Relaxed structures from a DFT study of these cases:
- a 2-atom Cu cluster on bare β-Mo2N(001)
- a single Cu adatom on bare β-Mo2N(001)
- a 3-atom Cu cluster on bare β-Mo2N(001)
- a 4-atom Cu cluster on bare β-Mo2N(001)
- a 5-atom Cu cluster on bare β-Mo2N(001)
- a 6-atom Cu cluster on bare β-Mo2N(001)

They can include metastable forms and reference structures, such as a clean host or a free molecule. Learned potentials proposed many of the starting structures, and made any amorphous part.

A clean slab (64 Mo and 32 N atoms), relaxed in r2SCAN+rVV10 with the first 48 atoms held:
96
Lattice="12.0144 0 0 0 12.0144 0 0 0 24.9" pbc="T T F"
Mo 3.004 0 2
Mo 9.011 0 2
Mo 0 3.004 2
Mo 6.007 3.004 2
Mo 3.004 6.007 2
Mo 9.011 6.007 2
Mo 0 9.011 2
Mo 6.007 9.011 2
N 4.505 1.502 2.11
N 10.513 1.502 2.11
N 1.502 4.505 2.11
N 7.509 4.505 2.11
N 4.505 7.509 2.11
N 10.513 7.509 2.11
N 1.502 10.513 2.11
N 7.509 10.513 2.11
Mo 0 0 2.221
Mo 6.007 0 2.221
Mo 3.004 3.004 2.221
Mo 9.011 3.004 2.221
Mo 0 6.007 2.221
Mo 6.007 6.007 2.221
Mo 3.004 9.011 2.221
Mo 9.011 9.011 2.221
Mo 1.502 1.502 3.975
Mo 7.509 1.502 3.975
Mo 4.505 4.505 3.975
Mo 10.513 4.505 3.975
Mo 1.502 7.509 3.975
Mo 7.509 7.509 3.975
Mo 4.505 10.513 3.975
Mo 10.513 10.513 3.975
N 3.004 0 4.085
N 9.011 0 4.085
N 0 3.004 4.085
N 6.007 3.004 4.085
N 3.004 6.007 4.085
N 9.011 6.007 4.085
N 0 9.011 4.085
N 6.007 9.011 4.085
Mo 4.505 1.502 4.196
Mo 10.513 1.502 4.196
Mo 1.502 4.505 4.196
Mo 7.509 4.505 4.196
Mo 4.505 7.509 4.196
Mo 10.513 7.509 4.196
Mo 1.502 10.513 4.196
Mo 7.509 10.513 4.196
N 1.502 1.502 6.078
N 7.509 1.502 6.078
N 4.505 4.505 6.078
N 10.513 4.505 6.078
N 1.502 7.509 6.078
N 7.509 7.509 6.078
N 4.505 10.513 6.078
N 10.513 10.513 6.078
Mo 0 0 6.183
Mo 6.007 0 6.183
Mo 3.004 3.004 6.183
Mo 9.011 3.004 6.183
Mo 0 6.007 6.183
Mo 6.007 6.007 6.183
Mo 3.004 9.011 6.183
Mo 9.011 9.011 6.183
Mo 3.004 0 6.305
Mo 9.011 0 6.305
Mo 0 3.004 6.305
Mo 6.007 3.004 6.305
Mo 3.004 6.007 6.305
Mo 9.011 6.007 6.305
Mo 0 9.011 6.305
Mo 6.007 9.011 6.305
Mo 4.505 1.502 7.962
Mo 10.513 1.502 7.962
Mo 1.502 4.505 7.962
Mo 7.509 4.505 7.962
Mo 4.505 7.509 7.962
Mo 10.513 7.509 7.962
Mo 1.502 10.513 7.962
Mo 7.509 10.513 7.962
Mo 1.502 1.502 8.068
Mo 7.509 1.502 8.068
Mo 4.505 4.505 8.068
Mo 10.513 4.505 8.068
Mo 1.502 7.509 8.068
Mo 7.509 7.509 8.068
Mo 4.505 10.513 8.068
Mo 10.513 10.513 8.068
N 0 0 8.364
N 6.007 0 8.364
N 3.004 3.004 8.364
N 9.011 3.004 8.364
N 0 6.007 8.364
N 6.007 6.007 8.364
N 3.004 9.011 8.364
N 9.011 9.011 8.364

A clean slab (64 Mo and 32 N atoms), relaxed in PBEsol with the first 48 atoms held:
96
Lattice="12.0144 0 0 0 12.0144 0 0 0 24.9" pbc="T T F"
Mo 3.004 0 2
Mo 9.011 0 2
Mo 0 3.004 2
Mo 6.007 3.004 2
Mo 3.004 6.007 2
Mo 9.011 6.007 2
Mo 0 9.011 2
Mo 6.007 9.011 2
N 4.505 1.502 2.11
N 10.513 1.502 2.11
N 1.502 4.505 2.11
N 7.509 4.505 2.11
N 4.505 7.509 2.11
N 10.513 7.509 2.11
N 1.502 10.513 2.11
N 7.509 10.513 2.11
Mo 0 0 2.221
Mo 6.007 0 2.221
Mo 3.004 3.004 2.221
Mo 9.011 3.004 2.221
Mo 0 6.007 2.221
Mo 6.007 6.007 2.221
Mo 3.004 9.011 2.221
Mo 9.011 9.011 2.221
Mo 1.502 1.502 3.975
Mo 7.509 1.502 3.975
Mo 4.505 4.505 3.975
Mo 10.513 4.505 3.975
Mo 1.502 7.509 3.975
Mo 7.509 7.509 3.975
Mo 4.505 10.513 3.975
Mo 10.513 10.513 3.975
N 3.004 0 4.085
N 9.011 0 4.085
N 0 3.004 4.085
N 6.007 3.004 4.085
N 3.004 6.007 4.085
N 9.011 6.007 4.085
N 0 9.011 4.085
N 6.007 9.011 4.085
Mo 4.505 1.502 4.196
Mo 10.513 1.502 4.196
Mo 1.502 4.505 4.196
Mo 7.509 4.505 4.196
Mo 4.505 7.509 4.196
Mo 10.513 7.509 4.196
Mo 1.502 10.513 4.196
Mo 7.509 10.513 4.196
N 1.502 1.502 6.064
N 7.509 1.502 6.064
N 4.505 4.505 6.064
N 10.513 4.505 6.064
N 1.502 7.509 6.064
N 7.509 7.509 6.064
N 4.505 10.513 6.064
N 10.513 10.513 6.064
Mo 0 0 6.165
Mo 6.007 0 6.165
Mo 3.004 3.004 6.165
Mo 9.011 3.004 6.165
Mo 0 6.007 6.165
Mo 6.007 6.007 6.165
Mo 3.004 9.011 6.165
Mo 9.011 9.011 6.165
Mo 3.004 0 6.273
Mo 9.011 0 6.273
Mo 0 3.004 6.273
Mo 6.007 3.004 6.273
Mo 3.004 6.007 6.273
Mo 9.011 6.007 6.273
Mo 0 9.011 6.273
Mo 6.007 9.011 6.273
Mo 4.505 1.502 7.94
Mo 10.513 1.502 7.94
Mo 1.502 4.505 7.94
Mo 7.509 4.505 7.94
Mo 4.505 7.509 7.94
Mo 10.513 7.509 7.94
Mo 1.502 10.513 7.94
Mo 7.509 10.513 7.94
Mo 1.502 1.502 8.038
Mo 7.509 1.502 8.038
Mo 4.505 4.505 8.038
Mo 10.513 4.505 8.038
Mo 1.502 7.509 8.038
Mo 7.509 7.509 8.038
Mo 4.505 10.513 8.038
Mo 10.513 10.513 8.038
N 0 0 8.32
N 6.007 0 8.32
N 3.004 3.004 8.32
N 9.011 3.004 8.32
N 0 6.007 8.32
N 6.007 6.007 8.32
N 3.004 9.011 8.32
N 9.011 9.011 8.32

A slab (1 Cu, 64 Mo and 32 N atoms), relaxed in PBEsol with the first 48 atoms held:
97
Lattice="12.0144 0 0 0 12.0144 0 0 0 24.9" pbc="T T F"
Mo 3.004 0 2
Mo 9.011 0 2
Mo 0 3.004 2
Mo 6.007 3.004 2
Mo 3.004 6.007 2
Mo 9.011 6.007 2
Mo 0 9.011 2
Mo 6.007 9.011 2
N 4.505 1.502 2.11
N 10.513 1.502 2.11
N 1.502 4.505 2.11
N 7.509 4.505 2.11
N 4.505 7.509 2.11
N 10.513 7.509 2.11
N 1.502 10.513 2.11
N 7.509 10.513 2.11
Mo 0 0 2.221
Mo 6.007 0 2.221
Mo 3.004 3.004 2.221
Mo 9.011 3.004 2.221
Mo 0 6.007 2.221
Mo 6.007 6.007 2.221
Mo 3.004 9.011 2.221
Mo 9.011 9.011 2.221
Mo 1.502 1.502 3.975
Mo 7.509 1.502 3.975
Mo 4.505 4.505 3.975
Mo 10.513 4.505 3.975
Mo 1.502 7.509 3.975
Mo 7.509 7.509 3.975
Mo 4.505 10.513 3.975
Mo 10.513 10.513 3.975
N 3.004 0 4.085
N 9.011 0 4.085
N 0 3.004 4.085
N 6.007 3.004 4.085
N 3.004 6.007 4.085
N 9.011 6.007 4.085
N 0 9.011 4.085
N 6.007 9.011 4.085
Mo 4.505 1.502 4.196
Mo 10.513 1.502 4.196
Mo 1.502 4.505 4.196
Mo 7.509 4.505 4.196
Mo 4.505 7.509 4.196
Mo 10.513 7.509 4.196
Mo 1.502 10.513 4.196
Mo 7.509 10.513 4.196
N 1.501 1.502 6.059
N 7.51 1.501 6.065
N 4.501 4.51 6.062
N 10.513 4.505 6.059
N 1.506 7.504 6.062
N 7.509 7.51 6.059
N 4.506 10.512 6.059
N 10.511 10.514 6.065
Mo 6.013 0.005 6.155
Mo 3.001 3.004 6.162
Mo 9.006 2.998 6.155
Mo 0.001 6.005 6.162
Mo 6.006 6.01 6.162
Mo 3.006 9.01 6.162
Mo 9.015 9.017 6.155
Mo 12.009 12.01 6.155
Mo 3.004 0 6.271
Mo 9.011 0 6.274
Mo 0 3.003 6.269
Mo 6 3.011 6.261
Mo 3.004 6.007 6.272
Mo 9.011 6.007 6.271
Mo 0.007 9.004 6.261
Mo 6.007 9.011 6.268
Mo 4.499 1.51 7.94
Mo 1.5 4.504 7.94
Mo 7.501 4.512 7.939
Mo 4.507 7.51 7.94
Mo 10.521 7.503 7.939
Mo 1.508 10.505 7.939
Mo 1.504 1.511 8.032
Mo 10.508 1.497 7.985
Mo 4.51 4.5 8.036
Mo 10.522 4.508 8.032
Mo 1.497 7.514 8.036
Mo 7.5 7.507 8.031
Mo 4.503 10.503 8.032
Mo 7.514 10.517 7.985
Mo 7.497 1.514 8.057
Mo 10.524 10.501 8.057
N 5.971 0.007 8.28
N 2.999 3.011 8.322
N 9.004 3.04 8.28
N 0.008 6.002 8.322
N 5.999 6.012 8.322
N 3.009 9.003 8.322
N 9.018 8.974 8.28
N 0.036 12.007 8.28
Cu 9.011 0 9.511

A slab (1 Cu, 64 Mo and 32 N atoms, net moment 0.3 μB), relaxed in r2SCAN+rVV10 with the first 48 atoms held:
97
Lattice="12.0144 0 0 0 12.0144 0 0 0 24.9" pbc="T T F"
Mo 3.004 0 2
Mo 9.011 0 2
Mo 0 3.004 2
Mo 6.007 3.004 2
Mo 3.004 6.007 2
Mo 9.011 6.007 2
Mo 0 9.011 2
Mo 6.007 9.011 2
N 4.505 1.502 2.11
N 10.513 1.502 2.11
N 1.502 4.505 2.11
N 7.509 4.505 2.11
N 4.505 7.509 2.11
N 10.513 7.509 2.11
N 1.502 10.513 2.11
N 7.509 10.513 2.11
Mo 0 0 2.221
Mo 6.007 0 2.221
Mo 3.004 3.004 2.221
Mo 9.011 3.004 2.221
Mo 0 6.007 2.221
Mo 6.007 6.007 2.221
Mo 3.004 9.011 2.221
Mo 9.011 9.011 2.221
Mo 1.502 1.502 3.975
Mo 7.509 1.502 3.975
Mo 4.505 4.505 3.975
Mo 10.513 4.505 3.975
Mo 1.502 7.509 3.975
Mo 7.509 7.509 3.975
Mo 4.505 10.513 3.975
Mo 10.513 10.513 3.975
N 3.004 0 4.085
N 9.011 0 4.085
N 0 3.004 4.085
N 6.007 3.004 4.085
N 3.004 6.007 4.085
N 9.011 6.007 4.085
N 0 9.011 4.085
N 6.007 9.011 4.085
Mo 4.505 1.502 4.196
Mo 10.513 1.502 4.196
Mo 1.502 4.505 4.196
Mo 7.509 4.505 4.196
Mo 4.505 7.509 4.196
Mo 10.513 7.509 4.196
Mo 1.502 10.513 4.196
Mo 7.509 10.513 4.196
N 1.498 1.499 6.073
N 7.509 1.497 6.079
N 4.497 4.508 6.076
N 10.51 4.501 6.073
N 1.505 7.501 6.076
N 7.507 7.507 6.072
N 4.504 10.51 6.072
N 10.508 10.512 6.079
Mo 6.013 0.004 6.171
Mo 2.999 3.004 6.181
Mo 9.005 2.995 6.17
Mo 0 6.002 6.181
Mo 6.006 6.01 6.181
Mo 3.007 9.009 6.181
Mo 9.015 9.016 6.171
Mo 12.006 12.009 6.17
Mo 9.011 0 6.313
Mo 5.997 3.011 6.291
Mo 12.01 2.999 6.299
Mo 3 6.004 6.303
Mo 9.008 6.004 6.3
Mo 0.007 9.001 6.291
Mo 6.006 9.009 6.298
Mo 3.001 12.011 6.3
Mo 4.496 1.507 7.958
Mo 10.51 1.499 8.015
Mo 1.498 4.502 7.96
Mo 7.501 4.511 7.959
Mo 4.506 7.509 7.96
Mo 10.518 7.5 7.958
Mo 1.508 10.504 7.959
Mo 7.51 10.514 8.011
Mo 1.507 1.512 8.06
Mo 7.495 1.513 8.088
Mo 4.511 4.496 8.066
Mo 10.523 4.511 8.06
Mo 1.493 7.515 8.066
Mo 7.495 7.504 8.06
Mo 4.5 10.499 8.06
Mo 10.524 10.499 8.088
N 5.966 0.005 8.314
N 9.002 3.043 8.313
N 9.016 8.97 8.313
N 0.04 12.006 8.313
N 2.999 3.012 8.368
N 0.008 6.002 8.368
N 5.996 6.01 8.367
N 3.006 8.999 8.367
Cu 9.01 -0.001 9.549

A clean slab (64 Mo and 32 N atoms), relaxed in RPBE with the first 48 atoms held:
96
Lattice="12.0144 0 0 0 12.0144 0 0 0 24.9" pbc="T T F"
Mo 3.004 0 2
Mo 9.011 0 2
Mo 0 3.004 2
Mo 6.007 3.004 2
Mo 3.004 6.007 2
Mo 9.011 6.007 2
Mo 0 9.011 2
Mo 6.007 9.011 2
N 4.505 1.502 2.11
N 10.513 1.502 2.11
N 1.502 4.505 2.11
N 7.509 4.505 2.11
N 4.505 7.509 2.11
N 10.513 7.509 2.11
N 1.502 10.513 2.11
N 7.509 10.513 2.11
Mo 0 0 2.221
Mo 6.007 0 2.221
Mo 3.004 3.004 2.221
Mo 9.011 3.004 2.221
Mo 0 6.007 2.221
Mo 6.007 6.007 2.221
Mo 3.004 9.011 2.221
Mo 9.011 9.011 2.221
Mo 1.502 1.502 3.975
Mo 7.509 1.502 3.975
Mo 4.505 4.505 3.975
Mo 10.513 4.505 3.975
Mo 1.502 7.509 3.975
Mo 7.509 7.509 3.975
Mo 4.505 10.513 3.975
Mo 10.513 10.513 3.975
N 3.004 0 4.085
N 9.011 0 4.085
N 0 3.004 4.085
N 6.007 3.004 4.085
N 3.004 6.007 4.085
N 9.011 6.007 4.085
N 0 9.011 4.085
N 6.007 9.011 4.085
Mo 4.505 1.502 4.196
Mo 10.513 1.502 4.196
Mo 1.502 4.505 4.196
Mo 7.509 4.505 4.196
Mo 4.505 7.509 4.196
Mo 10.513 7.509 4.196
Mo 1.502 10.513 4.196
Mo 7.509 10.513 4.196
N 1.502 1.502 6.134
N 7.509 1.502 6.134
N 4.505 4.505 6.134
N 10.513 4.505 6.134
N 1.502 7.509 6.134
N 7.509 7.509 6.134
N 4.505 10.513 6.134
N 10.513 10.513 6.134
Mo 0 0 6.258
Mo 6.007 0 6.258
Mo 3.004 3.004 6.258
Mo 9.011 3.004 6.258
Mo 0 6.007 6.258
Mo 6.007 6.007 6.258
Mo 3.004 9.011 6.258
Mo 9.011 9.011 6.258
Mo 3.004 0 6.361
Mo 9.011 0 6.361
Mo 0 3.004 6.361
Mo 6.007 3.004 6.361
Mo 3.004 6.007 6.361
Mo 9.011 6.007 6.361
Mo 0 9.011 6.361
Mo 6.007 9.011 6.361
Mo 1.502 1.502 8.148
Mo 4.505 1.502 8.063
Mo 7.509 1.502 8.148
Mo 10.513 1.502 8.063
Mo 1.502 4.505 8.063
Mo 4.505 4.505 8.148
Mo 7.509 4.505 8.063
Mo 10.513 4.505 8.148
Mo 1.502 7.509 8.148
Mo 4.505 7.509 8.063
Mo 7.509 7.509 8.148
Mo 10.513 7.509 8.063
Mo 1.502 10.513 8.063
Mo 4.505 10.513 8.148
Mo 7.509 10.513 8.063
Mo 10.513 10.513 8.148
N 0 0 8.478
N 6.007 0 8.478
N 3.004 3.004 8.478
N 9.011 3.004 8.478
N 0 6.007 8.478
N 6.007 6.007 8.478
N 3.004 9.011 8.478
N 9.011 9.011 8.478

A slab (1 Cu, 64 Mo and 32 N atoms), relaxed in RPBE with the first 48 atoms held:
97
Lattice="12.0144 0 0 0 12.0144 0 0 0 24.9" pbc="T T F"
Mo 3.004 0 2
Mo 9.011 0 2
Mo 0 3.004 2
Mo 6.007 3.004 2
Mo 3.004 6.007 2
Mo 9.011 6.007 2
Mo 0 9.011 2
Mo 6.007 9.011 2
N 4.505 1.502 2.11
N 10.513 1.502 2.11
N 1.502 4.505 2.11
N 7.509 4.505 2.11
N 4.505 7.509 2.11
N 10.513 7.509 2.11
N 1.502 10.513 2.11
N 7.509 10.513 2.11
Mo 0 0 2.221
Mo 6.007 0 2.221
Mo 3.004 3.004 2.221
Mo 9.011 3.004 2.221
Mo 0 6.007 2.221
Mo 6.007 6.007 2.221
Mo 3.004 9.011 2.221
Mo 9.011 9.011 2.221
Mo 1.502 1.502 3.975
Mo 7.509 1.502 3.975
Mo 4.505 4.505 3.975
Mo 10.513 4.505 3.975
Mo 1.502 7.509 3.975
Mo 7.509 7.509 3.975
Mo 4.505 10.513 3.975
Mo 10.513 10.513 3.975
N 3.004 0 4.085
N 9.011 0 4.085
N 0 3.004 4.085
N 6.007 3.004 4.085
N 3.004 6.007 4.085
N 9.011 6.007 4.085
N 0 9.011 4.085
N 6.007 9.011 4.085
Mo 4.505 1.502 4.196
Mo 10.513 1.502 4.196
Mo 1.502 4.505 4.196
Mo 7.509 4.505 4.196
Mo 4.505 7.509 4.196
Mo 10.513 7.509 4.196
Mo 1.502 10.513 4.196
Mo 7.509 10.513 4.196
N 1.501 1.501 6.128
N 7.511 1.5 6.136
N 4.502 4.509 6.132
N 10.512 4.505 6.128
N 1.505 7.506 6.132
N 7.51 7.51 6.128
N 4.506 10.513 6.128
N 10.511 10.514 6.136
Mo 6.015 0.004 6.252
Mo 3.002 3.003 6.254
Mo 6.002 3.009 6.35
Mo 9.007 2.996 6.252
Mo 0 6.005 6.254
Mo 6.007 6.009 6.254
Mo 0.005 9.006 6.35
Mo 3.006 9.011 6.254
Mo 9.015 9.018 6.252
Mo 12.007 12.01 6.252
Mo 3.004 0 6.358
Mo 9.011 0 6.359
Mo 12.013 3.002 6.355
Mo 3.004 6.007 6.357
Mo 9.011 6.007 6.357
Mo 6.009 9.012 6.355
Mo 1.505 1.514 8.139
Mo 4.498 1.509 8.06
Mo 10.498 1.488 8.109
Mo 1.5 4.503 8.06
Mo 4.51 4.501 8.144
Mo 7.502 4.513 8.06
Mo 10.525 4.509 8.139
Mo 1.498 7.513 8.144
Mo 4.507 7.511 8.06
Mo 7.497 7.506 8.139
Mo 10.52 7.502 8.06
Mo 1.509 10.505 8.06
Mo 4.502 10.5 8.139
Mo 7.523 10.527 8.109
Mo 7.512 1.499 8.171
Mo 10.509 10.516 8.171
N 5.97 0.006 8.434
N 9.005 3.041 8.434
N 9.017 8.973 8.433
N 0.038 12.009 8.434
N 2.999 3.013 8.481
N 0.009 6.003 8.481
N 5.998 6.011 8.481
N 3.008 9.002 8.481
Cu 9.011 0 9.83

A slab (2 Cu, 64 Mo and 32 N atoms), relaxed in PBEsol with the first 48 atoms held:
98
Lattice="12.0144 0 0 0 12.0144 0 0 0 24.9" pbc="T T F"
Mo 3.004 0 2
Mo 9.011 0 2
Mo 0 3.004 2
Mo 6.007 3.004 2
Mo 3.004 6.007 2
Mo 9.011 6.007 2
Mo 0 9.011 2
Mo 6.007 9.011 2
N 4.505 1.502 2.11
N 10.513 1.502 2.11
N 1.502 4.505 2.11
N 7.509 4.505 2.11
N 4.505 7.509 2.11
N 10.513 7.509 2.11
N 1.502 10.513 2.11
N 7.509 10.513 2.11
Mo 0 0 2.221
Mo 6.007 0 2.221
Mo 3.004 3.004 2.221
Mo 9.011 3.004 2.221
Mo 0 6.007 2.221
Mo 6.007 6.007 2.221
Mo 3.004 9.011 2.221
Mo 9.011 9.011 2.221
Mo 1.502 1.502 3.975
Mo 7.509 1.502 3.975
Mo 4.505 4.505 3.975
Mo 10.513 4.505 3.975
Mo 1.502 7.509 3.975
Mo 7.509 7.509 3.975
Mo 4.505 10.513 3.975
Mo 10.513 10.513 3.975
N 3.004 0 4.085
N 9.011 0 4.085
N 0 3.004 4.085
N 6.007 3.004 4.085
N 3.004 6.007 4.085
N 9.011 6.007 4.085
N 0 9.011 4.085
N 6.007 9.011 4.085
Mo 4.505 1.502 4.196
Mo 10.513 1.502 4.196
Mo 1.502 4.505 4.196
Mo 7.509 4.505 4.196
Mo 4.505 7.509 4.196
Mo 10.513 7.509 4.196
Mo 1.502 10.513 4.196
Mo 7.509 10.513 4.196
N 1.496 1.504 6.061
N 7.51 1.502 6.056
N 4.507 4.507 6.061
N 10.518 4.502 6.059
N 1.505 7.509 6.055
N 7.51 7.51 6.057
Mo 9.015 9.007 6.086
N 4.508 10.511 6.066
N 10.516 10.515 6.057
Mo 5.991 0.005 6.153
Mo 3 3.006 6.156
Mo 9.014 3.002 6.161
Mo 0.007 6.002 6.161
Mo 6.015 6.018 6.166
Mo 3.008 9.014 6.153
Mo 12.003 12.009 6.173
Mo 2.995 0.009 6.262
Mo 9.02 0.008 6.26
Mo -0.001 3.002 6.272
Mo 6.005 3.001 6.271
Mo 2.992 5.995 6.264
Mo 9.014 5.998 6.261
Mo 0.002 9.01 6.27
Mo 5.995 8.993 6.267
Mo 4.497 1.506 7.946
Mo 10.509 1.507 7.946
Mo 1.509 4.503 7.948
Mo 7.517 4.497 7.946
Mo 10.53 7.494 7.948
Mo 1.503 10.519 7.946
Mo 1.508 1.499 8.035
Mo 7.513 1.492 8.028
Mo 4.494 4.504 8.033
Mo 10.507 4.512 8.033
Mo 1.489 7.501 8.029
Mo 4.515 7.531 7.994
Mo 7.51 10.524 7.982
Mo 10.536 10.553 8.043
Mo 7.474 7.449 8.065
Mo 4.5 10.51 8.056
N 9.078 8.976 8.151
N 0.008 0.02 8.334
N 5.989 0.039 8.283
N 2.998 3.006 8.32
N 9.012 2.999 8.314
N 0.015 5.983 8.317
N 5.994 5.958 8.31
N 2.965 9.014 8.281
Cu 6.049 9.027 9.556
Cu 8.388 9.176 10.004

A slab (2 Cu, 64 Mo and 32 N atoms), relaxed in PBEsol with the first 48 atoms held:
98
Lattice="12.0144 0 0 0 12.0144 0 0 0 24.9" pbc="T T F"
Mo 3.004 0 2
Mo 9.011 0 2
Mo 0 3.004 2
Mo 6.007 3.004 2
Mo 3.004 6.007 2
Mo 9.011 6.007 2
Mo 0 9.011 2
Mo 6.007 9.011 2
N 4.505 1.502 2.11
N 10.513 1.502 2.11
N 1.502 4.505 2.11
N 7.509 4.505 2.11
N 4.505 7.509 2.11
N 10.513 7.509 2.11
N 1.502 10.513 2.11
N 7.509 10.513 2.11
Mo 0 0 2.221
Mo 6.007 0 2.221
Mo 3.004 3.004 2.221
Mo 9.011 3.004 2.221
Mo 0 6.007 2.221
Mo 6.007 6.007 2.221
Mo 3.004 9.011 2.221
Mo 9.011 9.011 2.221
Mo 1.502 1.502 3.975
Mo 7.509 1.502 3.975
Mo 4.505 4.505 3.975
Mo 10.513 4.505 3.975
Mo 1.502 7.509 3.975
Mo 7.509 7.509 3.975
Mo 4.505 10.513 3.975
Mo 10.513 10.513 3.975
N 3.004 0 4.085
N 9.011 0 4.085
N 0 3.004 4.085
N 6.007 3.004 4.085
N 3.004 6.007 4.085
N 9.011 6.007 4.085
N 0 9.011 4.085
N 6.007 9.011 4.085
Mo 4.505 1.502 4.196
Mo 10.513 1.502 4.196
Mo 1.502 4.505 4.196
Mo 7.509 4.505 4.196
Mo 4.505 7.509 4.196
Mo 10.513 7.509 4.196
Mo 1.502 10.513 4.196
Mo 7.509 10.513 4.196
N 1.502 1.502 6.058
N 7.502 1.504 6.064
N 4.511 4.501 6.061
N 10.515 4.506 6.064
N 1.502 7.512 6.06
N 7.513 7.509 6.058
Mo 3.004 9.008 6.09
N 4.508 10.514 6.06
N 10.514 10.511 6.068
Mo 11.999 0.002 6.153
Mo 3.005 3.003 6.163
Mo 9.009 3.005 6.157
Mo 0.008 6.019 6.166
Mo 6.012 6.005 6.161
Mo 9.015 9.015 6.155
Mo 5.996 12.008 6.174
Mo 3.008 0.002 6.262
Mo 9.001 0.009 6.262
Mo 0 3.002 6.271
Mo 6.005 3 6.272
Mo 3.009 5.998 6.262
Mo 9.002 5.998 6.265
Mo 6.009 9.009 6.27
Mo 12.007 8.997 6.271
Mo 4.503 1.505 7.941
Mo 10.504 1.507 7.942
Mo 1.509 4.495 7.941
Mo 7.515 4.503 7.942
Mo 4.529 7.493 7.946
Mo 7.507 10.52 7.941
Mo 1.508 1.491 8.029
Mo 7.517 1.498 8.036
Mo 4.499 4.51 8.034
Mo 10.503 4.504 8.034
Mo 7.499 7.504 8.03
Mo 10.517 7.524 7.987
Mo 1.501 10.531 7.985
Mo 4.53 10.551 8.044
Mo 1.47 7.438 8.067
Mo 10.5 10.508 8.056
N 3.077 8.974 8.155
N 6.014 0.02 8.338
N 11.994 0.04 8.285
N 3.005 2.998 8.319
N 9.005 3.007 8.323
N 6.024 5.982 8.32
N 12.001 5.957 8.315
N 8.97 9.014 8.287
Cu 0.034 9.023 9.543
Cu 2.369 9.154 9.995

A slab (2 Cu, 64 Mo and 32 N atoms, net moment 0.6 μB), relaxed in r2SCAN+rVV10 with the first 48 atoms held:
98
Lattice="12.0144 0 0 0 12.0144 0 0 0 24.9" pbc="T T F"
Mo 3.004 0 2
Mo 9.011 0 2
Mo 0 3.004 2
Mo 6.007 3.004 2
Mo 3.004 6.007 2
Mo 9.011 6.007 2
Mo 0 9.011 2
Mo 6.007 9.011 2
N 4.505 1.502 2.11
N 10.513 1.502 2.11
N 1.502 4.505 2.11
N 7.509 4.505 2.11
N 4.505 7.509 2.11
N 10.513 7.509 2.11
N 1.502 10.513 2.11
N 7.509 10.513 2.11
Mo 0 0 2.221
Mo 6.007 0 2.221
Mo 3.004 3.004 2.221
Mo 9.011 3.004 2.221
Mo 0 6.007 2.221
Mo 6.007 6.007 2.221
Mo 3.004 9.011 2.221
Mo 9.011 9.011 2.221
Mo 1.502 1.502 3.975
Mo 7.509 1.502 3.975
Mo 4.505 4.505 3.975
Mo 10.513 4.505 3.975
Mo 1.502 7.509 3.975
Mo 7.509 7.509 3.975
Mo 4.505 10.513 3.975
Mo 10.513 10.513 3.975
N 3.004 0 4.085
N 9.011 0 4.085
N 0 3.004 4.085
N 6.007 3.004 4.085
N 3.004 6.007 4.085
N 9.011 6.007 4.085
N 0 9.011 4.085
N 6.007 9.011 4.085
Mo 4.505 1.502 4.196
Mo 10.513 1.502 4.196
Mo 1.502 4.505 4.196
Mo 7.509 4.505 4.196
Mo 4.505 7.509 4.196
Mo 10.513 7.509 4.196
Mo 1.502 10.513 4.196
Mo 7.509 10.513 4.196
N 1.501 1.5 6.073
N 7.497 1.499 6.081
N 4.511 4.499 6.076
N 10.515 4.506 6.08
N 1.502 7.511 6.074
N 7.514 7.508 6.07
Mo 3.002 9.01 6.078
N 4.504 10.51 6.074
N 10.515 10.509 6.083
Mo 3.006 3.001 6.182
Mo 9.008 3.007 6.176
Mo 0.01 6.023 6.187
Mo 6.015 6.005 6.181
Mo 9.017 9.015 6.168
Mo 5.989 12.005 6.196
Mo 12 12.013 6.169
Mo 3.005 0 6.293
Mo 8.998 0.01 6.293
Mo 6.005 3.001 6.305
Mo 12.013 2.999 6.303
Mo 3.008 5.995 6.292
Mo 9 5.996 6.297
Mo 6.006 9.006 6.299
Mo 12.004 8.994 6.306
Mo 4.503 1.508 7.96
Mo 10.506 1.505 7.961
Mo 1.51 4.497 7.96
Mo 7.515 4.501 7.964
Mo 4.52 7.494 7.964
Mo 10.518 7.529 8.019
Mo 1.508 10.523 8.008
Mo 7.507 10.517 7.959
Mo 1.512 1.488 8.058
Mo 7.525 1.497 8.068
Mo 4.491 4.514 8.064
Mo 10.497 4.499 8.065
Mo 1.463 7.425 8.098
Mo 7.487 7.503 8.059
N 3.072 8.978 8.145
Mo 10.502 10.508 8.086
Mo 4.542 10.565 8.075
N 11.993 0.041 8.323
N 8.964 9.013 8.319
N 6.022 0.029 8.389
N 3.003 2.997 8.364
N 9.005 3.005 8.377
N 11.993 5.947 8.361
N 6.02 5.977 8.364
Cu 0.046 9.024 9.584
Cu 2.38 9.136 10.036
